Relaxed point defects in Ag4Ir4O13 (F-43m)

Each is one defect in a periodic cell, named by the atoms that it adds and removes. Nearby atoms may have rearranged, and its site needn't be the most stable one. Unless it was free, the lattice is the bulk crystal's, which may come from another functional.

One O vacancy (Ag16Ir16O51), relaxed in r2SCAN:
83
Lattice="0 10.0722 0 -10.0722 0 0 0 0 10.0722" pbc="T T T"
O -3.019 0.01 0.019
O -5.042 1.988 0.032
O -0.01 3.019 0.019
O -8.082 5.028 0.032
O -5.035 5.035 0.032
O -1.988 5.042 0.032
O -10.06 7.051 0.019
O -5.028 8.082 0.032
O -7.051 10.061 0.019
O -2.527 2.528 0.509
O -7.542 7.543 0.509
Ir -3.768 1.249 1.276
Ag -6.298 3.772 1.301
Ir -1.249 3.768 1.276
Ir -8.821 6.303 1.276
Ag -3.771 6.299 1.301
Ir -6.302 8.821 1.276
Ag -8.33 1.741 1.772
Ag -1.74 8.33 1.772
O -5.035 -0.001 2.015
O -10.071 5.035 2.015
O -2.522 0.483 2.548
O -4.534 2.511 2.543
O -0.482 2.522 2.548
O -2.511 4.535 2.543
O -7.559 5.536 2.543
O -9.587 7.548 2.548
O -5.535 7.559 2.543
O -7.548 9.588 2.548
O -10.071 -0.001 3.045
O -5.035 5.035 3.069
Ir -1.248 1.248 3.793
Ag -6.296 1.27 3.8
Ag -8.8 3.774 3.8
Ir -3.774 3.774 3.804
Ir -6.296 6.297 3.804
Ag -1.27 6.297 3.8
Ir -8.822 8.823 3.793
Ag -3.773 8.8 3.8
O -2.511 2.512 4.562
O -7.559 7.559 4.562
O -8.082 0 5.061
O -5.035 -0.001 5.059
O -10.071 1.988 5.061
O -5.034 3.038 5.066
O -10.071 5.035 5.059
O -7.032 5.036 5.066
O -3.037 5.034 5.066
O -5.036 7.033 5.066
O 0.001 8.082 5.061
O -1.988 10.071 5.061
O -7.558 2.512 5.565
O -2.512 7.558 5.565
Ir -8.822 1.248 6.331
Ag -3.773 1.266 6.323
Ir -6.296 3.774 6.326
Ag -1.266 3.774 6.323
Ag -8.804 6.297 6.323
Ir -3.773 6.297 6.326
Ag -6.297 8.804 6.323
Ir -1.248 8.823 6.331
O -10.071 -0.001 7.077
O -5.035 5.035 7.064
O -7.547 0.48 7.573
O -9.59 2.523 7.573
O -5.538 2.513 7.589
O -7.558 4.532 7.589
O -2.512 5.538 7.589
O -0.48 7.548 7.573
O -4.532 7.558 7.589
O -2.522 9.59 7.573
O -5.035 -0.001 8.108
O -10.071 5.035 8.108
Ag -1.742 1.743 8.36
Ag -8.327 8.328 8.36
Ag -3.775 3.776 8.835
Ag -6.294 6.295 8.835
Ir -6.305 1.247 8.85
Ir -8.824 3.765 8.85
Ir -1.246 6.306 8.85
Ir -3.764 8.824 8.85
O -7.553 2.518 9.617
O -2.517 7.553 9.617
